Relaxed point defects in MgAl2GeN4 (I-42m)

Each is one defect in a periodic cell, named by the atoms that it adds and removes. Nearby atoms may have rearranged, and its site needn't be the most stable one. Unless it was free, the lattice is the bulk crystal's, which may come from another functional.

One interstitial Ni atom (Al20Ge10Mg10N40Ni, charge +2, atomic moments summing to 1.8 μB), loosely relaxed in r2SCAN:
81
Lattice="-4.5015 0 8.7155 -9.0029 4.5015 0 -6.7522 -6.7522 -4.3577" pbc="T T T"
Mg -6.751 -6.748 -4.35
N -7.959 -5.557 -3.209
N -10.055 -3.451 -3.207
Al -11.256 -4.511 -2.183
Al -6.782 -4.514 -2.192
Al -13.514 -2.299 -2.215
Al -9.011 -2.276 -2.166
Al -11.224 0.009 -2.195
N -10.207 -5.705 -1.153
N -12.31 -3.303 -1.151
N -14.751 -1.265 -1.209
N -12.249 1.248 -1.201
N -7.797 1.197 -1.163
N -7.811 -3.317 -1.14
N -10.203 -1.196 -1.149
N -5.687 -1.197 -1.143
Mg -13.448 -0.064 -0.391
Mg -9.026 -4.51 -0.005
Ge -15.766 -2.277 -0.006
Ge -11.237 -2.274 -0.028
Ge -6.798 -2.206 -0.048
Mg -8.991 0.01 -0.013
Mg -4.492 0.02 -0.008
Ge -6.749 2.239 -0.01
Ge -11.229 2.267 -0.006
N -14.709 -3.316 1.145
N -5.737 -3.275 1.112
N -16.836 -1.23 1.136
N -3.278 -1.176 1.136
N -10.191 1.203 1.14
N -5.7 1.198 1.144
N -7.804 3.282 1.126
N -10.212 -3.289 1.156
N -12.292 -1.216 1.185
N -7.804 -1.201 1.151
Ni -13.589 0.077 1.892
Al -11.242 -4.512 2.192
Al -13.483 -2.388 2.194
Al -18.026 -2.275 2.185
Al -9.004 -2.247 2.183
Al -4.472 -2.073 2.205
Al -15.933 -0.037 2.208
Al -11.121 -0.019 2.189
Al -6.763 0.021 2.173
Al -2.236 0.012 2.186
Al -8.995 2.256 2.172
N -10.042 -5.555 3.218
N -16.954 -3.453 3.203
N -12.429 -3.48 3.245
N -7.978 -3.439 3.241
N -10.023 -1.068 3.241
N -14.523 -1.049 3.221
N -5.573 -1.018 3.226
N -12.455 1.014 3.213
N -7.958 1.057 3.203
N -10.065 3.433 3.206
Ge -13.512 -4.52 4.371
Ge -9.024 -4.508 4.39
Mg -15.77 -2.278 4.374
Mg -11.235 -2.266 4.379
Mg -6.752 -2.237 4.368
Ge -8.979 0.012 4.37
Ge -4.501 0.025 4.375
Mg -6.751 2.236 4.351
Mg -11.237 2.256 4.376
Ge -13.481 -0.014 4.489
N -10.048 -3.457 5.55
N -12.429 -1.08 5.55
N -16.948 -1.05 5.524
N -7.935 -1.033 5.509
N -10.056 1.044 5.503
N -14.545 1.068 5.516
N -5.546 1.064 5.517
N -12.462 3.442 5.495
Al -8.986 -2.217 6.52
Al -6.741 0.012 6.544
Al -9.009 2.239 6.538
Al -11.232 0.007 6.55
Al -13.497 2.271 6.554
N -5.689 -1.184 7.571
N -7.802 1.208 7.562

One interstitial Ni atom (Al20Ge10Mg10N40Ni, charge +4, atomic moments summing to 3.3 μB), loosely relaxed in r2SCAN:
81
Lattice="-4.5015 0 8.7155 -9.0029 4.5015 0 -6.7522 -6.7522 -4.3577" pbc="T T T"
Mg -6.756 -6.742 -4.35
N -7.98 -5.551 -3.212
N -10.063 -3.434 -3.21
Al -11.26 -4.493 -2.184
Al -6.798 -4.511 -2.201
Al -13.516 -2.28 -2.208
Al -9.013 -2.266 -2.164
Al -11.239 0.019 -2.187
N -10.223 -5.699 -1.162
N -14.771 -1.259 -1.21
N -12.259 1.264 -1.2
N -12.323 -3.296 -1.148
N -7.817 -3.318 -1.135
N -10.206 -1.185 -1.145
N -5.693 -1.196 -1.136
Mg -13.527 0.012 -0.432
Ge -11.229 -2.279 -0.053
Ge -6.792 -2.22 -0.052
Mg -9.039 -4.506 -0.005
Ge -15.787 -2.27 -0.013
Mg -8.984 0.012 -0.017
Mg -4.503 0.02 -0.012
Ge -11.239 2.278 -0.01
Ge -6.761 2.258 -0.038
N -14.734 -3.323 1.129
N -16.844 -1.214 1.132
N -3.299 -1.175 1.132
N -10.184 1.22 1.126
N -5.722 1.229 1.144
N -7.798 3.289 1.134
N -10.234 -3.275 1.157
N -5.72 -3.297 1.189
N -12.31 -1.203 1.18
N -7.791 -1.22 1.151
Ni -13.515 -0.003 1.901
Al -11.252 -4.507 2.196
Al -13.523 -2.436 2.191
Al -18.031 -2.258 2.181
Al -9.011 -2.248 2.184
Al -4.505 -2.067 2.191
Al -15.95 -0.009 2.198
Al -11.077 0.014 2.185
Al -6.773 0.018 2.172
Al -2.256 0.006 2.18
Al -9 2.266 2.17
N -10.048 -5.541 3.221
N -12.439 -3.473 3.243
N -16.96 -3.437 3.193
N -7.993 -3.43 3.246
N -10.03 -1.061 3.233
N -14.532 -1.017 3.189
N -5.581 -1.003 3.226
N -12.492 1.018 3.18
N -7.964 1.059 3.192
N -10.079 3.439 3.198
Mg -6.763 2.236 4.343
Ge -13.525 -4.51 4.372
Ge -9.03 -4.497 4.399
Mg -15.792 -2.266 4.376
Mg -11.243 -2.259 4.377
Mg -6.764 -2.227 4.37
Ge -8.986 0.019 4.364
Ge -4.514 0.034 4.374
Mg -11.25 2.271 4.372
Ge -13.498 -0.001 4.509
N -12.44 -1.073 5.541
N -16.955 -1.038 5.527
N -7.947 -1.014 5.508
N -10.076 1.045 5.492
N -14.561 1.081 5.518
N -5.558 1.071 5.523
N -12.475 3.459 5.494
N -10.06 -3.448 5.555
Al -8.992 -2.207 6.512
Al -11.244 0.007 6.549
Al -6.748 0.013 6.548
Al -9.033 2.243 6.526
Al -13.508 2.279 6.555
N -12.305 1.205 7.547
N -5.694 -1.172 7.576
N -7.819 1.226 7.561

One interstitial Ni atom (Al20Ge10Mg10N40Ni), loosely relaxed in r2SCAN:
81
Lattice="-4.5015 0 8.7155 -9.0029 4.5015 0 -6.7522 -6.7522 -4.3577" pbc="T T T"
N -7.953 -5.567 -3.211
N -10.046 -3.467 -3.214
Al -11.255 0.003 -2.266
Al -11.247 -4.509 -2.183
Al -6.755 -4.513 -2.19
Al -8.972 -2.272 -2.202
Al -13.492 -2.239 -2.176
N -12.304 -3.311 -1.157
N -14.719 -1.215 -1.159
N -10.146 -1.24 -1.212
N -5.719 -1.193 -1.154
N -12.361 1.241 -1.205
N -10.199 -5.699 -1.144
N -7.789 -3.315 -1.15
Mg -13.499 -4.495 0.01
Mg -8.995 -4.503 0.003
Ge -15.761 -2.254 0.008
Ge -11.248 -2.296 0.001
Ge -6.753 -2.252 0.002
Mg -13.602 -0.002 0.005
Ni -11.254 -0.005 -0.001
Mg -8.902 0.005 -0.004
Mg -4.51 -0.004 -0.006
Ge -11.255 2.299 -0.001
Ge -6.743 2.259 -0.002
Mg -8.994 4.496 0.003
N -5.698 1.199 1.145
N -14.716 -3.311 1.152
N -10.194 -3.312 1.16
N -5.716 -3.294 1.169
N -16.803 -1.198 1.157
N -12.355 -1.243 1.213
N -7.785 -1.203 1.165
N -3.309 -1.189 1.157
N -10.146 1.243 1.203
N -7.783 3.311 1.151
Al -11.257 -4.51 2.182
Al -13.535 -2.269 2.201
Al -4.496 -2.255 2.182
Al -18.004 -2.25 2.182
Al -9.005 -2.239 2.179
Al -15.765 0.002 2.195
Al -6.739 0.005 2.188
Al -2.249 0 2.188
Al -8.971 2.27 2.197
Al -11.249 0.005 2.264
N -10.058 -5.556 3.205
N -16.949 -3.45 3.205
N -12.464 -3.469 3.209
N -7.961 -3.444 3.211
N -14.57 -1.052 3.224
N -10.041 -1.054 3.233
N -5.543 -1.046 3.21
N -12.456 1.063 3.232
N -7.933 1.056 3.22
N -10.052 3.453 3.216
Ge -9.016 -4.498 4.346
Mg -11.26 -2.263 4.34
Mg -6.755 -2.238 4.348
Ge -13.507 -4.523 4.355
Mg -15.754 -2.264 4.363
Ge -13.506 -0.001 4.356
Ge -8.989 0.009 4.361
Ge -4.497 0.001 4.361
Mg -11.252 2.263 4.367
N -10.072 -3.457 5.492
N -16.964 -1.056 5.479
N -12.441 -1.054 5.487
N -7.952 -1.046 5.505
N -14.55 1.066 5.484
N -10.052 1.052 5.5
N -5.55 1.051 5.505
N -12.452 3.456 5.513
Al -9.036 -2.237 6.512
Al -11.253 0.004 6.519
Al -6.753 0.002 6.528
Al -13.507 2.25 6.535
Al -9.008 2.243 6.536
N -12.285 1.215 7.548
N -5.696 -1.189 7.558
N -7.809 1.189 7.561

One interstitial Ni atom (Al20Ge10Mg10N40Ni, charge +3, atomic moments summing to 2.6 μB), relaxed in r2SCAN:
81
Lattice="-4.5015 0 8.7155 -9.0029 4.5015 0 -6.7522 -6.7522 -4.3577" pbc="T T T"
Mg -6.75 -6.746 -4.352
N -7.967 -5.56 -3.215
N -10.054 -3.443 -3.209
Al -11.257 -4.513 -2.187
Al -6.793 -4.521 -2.202
Al -13.517 -2.293 -2.213
Al -9.006 -2.278 -2.162
Al -11.229 0.012 -2.186
N -10.211 -5.702 -1.153
N -14.762 -1.264 -1.206
N -7.792 1.198 -1.161
N -12.248 1.257 -1.196
N -12.315 -3.301 -1.15
N -7.806 -3.324 -1.131
N -10.196 -1.191 -1.141
N -5.681 -1.206 -1.137
Mg -13.509 -0.003 -0.43
Ge -11.22 -2.292 -0.054
Mg -9.03 -4.516 -0.003
Ge -15.779 -2.278 -0.01
Ge -6.782 -2.221 -0.049
Mg -8.972 0.008 -0.012
Mg -4.49 0.023 -0.007
Ge -6.747 2.243 -0.009
Ge -11.227 2.278 -0.008
N -14.725 -3.331 1.132
N -16.833 -1.223 1.139
N -3.285 -1.182 1.138
N -10.175 1.213 1.129
N -5.7 1.2 1.144
N -7.799 3.29 1.125
N -10.222 -3.279 1.161
N -5.711 -3.301 1.193
N -12.301 -1.209 1.181
N -7.779 -1.225 1.158
Ni -13.506 -0.008 1.904
Al -11.244 -4.52 2.194
Al -13.512 -2.446 2.193
Al -18.026 -2.27 2.187
Al -8.999 -2.252 2.188
Al -4.496 -2.066 2.195
Al -15.941 -0.016 2.2
Al -11.067 0.007 2.188
Al -6.755 0.024 2.176
Al -2.246 0.012 2.184
Al -8.987 2.267 2.17
N -10.041 -5.551 3.219
N -16.953 -3.452 3.198
N -12.429 -3.48 3.246
N -7.98 -3.436 3.249
N -10.023 -1.07 3.238
N -14.522 -1.025 3.195
N -5.574 -1.015 3.233
N -12.481 1.011 3.184
N -7.963 1.053 3.193
N -10.071 3.433 3.2
Mg -6.755 2.226 4.342
Ge -13.52 -4.525 4.372
Ge -9.025 -4.508 4.393
Mg -15.788 -2.282 4.38
Mg -11.233 -2.269 4.379
Mg -6.753 -2.231 4.372
Ge -8.974 0.014 4.369
Ge -4.501 0.028 4.377
Mg -11.236 2.27 4.38
Ge -13.487 -0.008 4.514
N -12.429 -1.081 5.548
N -16.946 -1.044 5.529
N -7.935 -1.027 5.507
N -10.067 1.036 5.493
N -14.549 1.073 5.523
N -5.547 1.068 5.515
N -12.461 3.445 5.494
N -10.049 -3.458 5.557
Al -8.981 -2.21 6.511
Al -6.74 0.016 6.542
Al -9.021 2.23 6.536
Al -11.231 0.006 6.556
Al -13.492 2.278 6.561
N -5.689 -1.18 7.569
N -7.806 1.21 7.558

One interstitial Ni atom (Al40Ge20Mg20N80Ni, charge +1, atomic moments summing to 0.9 μB), relaxed in r2SCAN:
161
Lattice="9.0029 4.5015 -8.7155 4.5015 -9.0029 -8.7155 -4.5015 9.0029 -8.7155" pbc="T T T"
N 7.947 3.458 -22.931
Mg 6.755 2.268 -21.764
Mg 6.757 6.755 -21.785
N 7.956 1.05 -20.636
N 5.547 3.458 -20.631
N 7.953 5.554 -20.634
N 5.551 7.957 -20.639
Al 6.752 0 -19.608
Al 4.502 2.25 -19.608
Al 9.004 2.251 -19.606
Al 6.755 4.501 -19.608
Al 4.513 6.734 -19.632
N 7.8 -1.201 -18.581
N 5.704 1.202 -18.581
N 10.202 1.194 -18.58
N 3.303 3.303 -18.581
N 7.804 3.301 -18.58
N 5.701 5.703 -18.58
N 5.716 10.219 -18.597
Ge 11.252 -2.254 -17.431
Ge 6.747 -2.247 -17.43
Mg 0.014 0.025 -17.426
Mg 4.503 0.006 -17.431
Mg 9.001 -0.005 -17.431
Ge 6.757 2.247 -17.43
Ge 2.252 2.255 -17.431
Mg 4.522 4.48 -17.435
Ge 2.25 6.612 -17.431
Ge 6.761 6.744 -17.432
Mg 4.622 9.005 -17.433
N 7.795 -3.295 -16.277
N 12.303 -3.299 -16.277
N 1.195 -1.196 -16.283
N 5.698 -1.197 -16.28
N 10.205 -1.203 -16.282
N 3.299 1.204 -16.282
N 7.806 1.198 -16.28
N 1.2 3.3 -16.277
N 5.709 3.295 -16.277
N 3.322 5.664 -16.265
N 7.807 5.7 -16.284
N 5.716 7.791 -16.267
N 3.285 10.247 -16.244
Al 4.499 -2.25 -15.255
Al 9.003 -2.251 -15.254
Al 2.247 0.006 -15.255
Al 6.752 0 -15.254
Al 4.501 2.251 -15.253
Al 9.006 2.251 -15.256
Al 6.756 4.502 -15.255
Al 11.255 -4.477 -15.231
Al 0 2.251 -15.247
Al 2.249 4.478 -15.232
Al 4.509 6.748 -15.243
Al 4.513 11.274 -15.229
Al 2.25 9.004 -15.098
N 5.544 -3.456 -14.231
N 10.05 -3.441 -14.212
N 3.44 -1.051 -14.233
N 7.955 -1.049 -14.225
N 5.549 1.05 -14.225
N 1.049 1.051 -14.221
N 10.065 1.052 -14.233
N 3.454 3.442 -14.212
N -1.05 3.451 -14.221
N 7.96 3.457 -14.231
N 1.055 5.545 -14.216
N 5.555 5.55 -14.222
N 3.467 7.937 -14.186
N 1.034 10.07 -14.185
N 5.551 10.052 -14.222
Ge 4.5 -4.505 -13.077
Ge 9.002 -4.503 -13.074
Mg 2.252 -2.25 -13.071
Mg 6.753 -2.268 -13.098
Ge 0 0.006 -13.067
Ge 4.483 0.003 -13.095
Ge 9.021 -0.002 -13.096
Mg 2.245 2.249 -13.069
Mg 6.751 2.269 -13.099
Ge 0 4.496 -13.068
Ge 4.502 4.503 -13.074
Mg 6.754 6.755 -13.078
Ge 4.519 9.005 -13.051
Mg 2.248 6.736 -13.049
Ge -0.018 9.001 -13.05
N 5.535 -1.067 -11.961
N 7.969 1.067 -11.962
N 5.55 -5.558 -11.934
N 3.449 -3.456 -11.927
N 7.946 -3.455 -11.928
N 1.048 -1.052 -11.925
N 3.451 1.048 -11.923
N 1.05 3.45 -11.918
N 5.558 3.456 -11.929
N 3.456 5.545 -11.916
N -1.048 5.554 -11.926
N 7.955 5.559 -11.934
N 5.561 7.949 -11.915
N 1.047 7.953 -11.92
N -1.06 10.058 -11.915
Al 6.753 0 -11.048
Al 4.501 -6.752 -10.9
Al 2.255 -4.505 -10.891
Al 6.754 -4.525 -10.914
Al 4.495 -2.257 -10.905
Al 2.24 0 -10.903
Al 0 2.251 -10.891
Al 4.49 2.27 -10.917
Al 9.01 2.257 -10.906
Al -2.241 4.503 -10.903
Al 2.248 4.503 -10.892
Al 6.751 4.525 -10.914
Al -0.002 6.752 -10.89
Al 4.501 6.753 -10.892
Al -2.256 9.007 -10.89
N 5.703 -7.793 -9.866
N 3.299 -5.71 -9.867
N 5.681 -3.34 -9.882
N 3.287 -1.215 -9.881
N 7.786 -1.242 -9.903
N 1.202 1.2 -9.864
N 5.72 1.243 -9.903
N -1.202 3.303 -9.864
N 3.302 3.301 -9.864
N 7.823 3.34 -9.882
N 1.199 5.703 -9.864
N 5.7 5.7 -9.866
N -1.199 7.809 -9.864
Mg 4.486 -4.526 -8.711
Ge 2.244 -2.262 -8.715
Mg 0.003 -0.003 -8.715
Mg 4.378 -0.001 -8.715
Ni 6.749 -0.001 -8.713
Ge 2.241 2.26 -8.716
Ge 6.753 2.391 -8.715
Mg -0.003 4.506 -8.715
Mg 4.481 4.523 -8.72
Ge -2.245 6.765 -8.715
N 3.307 -3.303 -7.568
N 1.206 -1.202 -7.568
N 3.286 1.214 -7.551
N 1.195 3.305 -7.568
N -1.206 5.705 -7.568
N 5.718 -1.243 -7.528
N 5.681 3.339 -7.549
Al 2.255 -4.506 -6.54
Al 4.49 -2.271 -6.513
Al 2.24 0 -6.528
Al 0 2.251 -6.538
Al 4.494 2.255 -6.527
Al -2.241 4.503 -6.529
Al 2.247 4.502 -6.539
N 3.452 -1.048 -5.506
N 1.049 1.053 -5.509
N -1.049 3.45 -5.51
N 3.448 3.454 -5.507
Mg 2.249 -2.25 -4.356
Ge 0.001 0.004 -4.362
Mg 2.248 2.249 -4.362
N 1.052 -1.044 -3.211
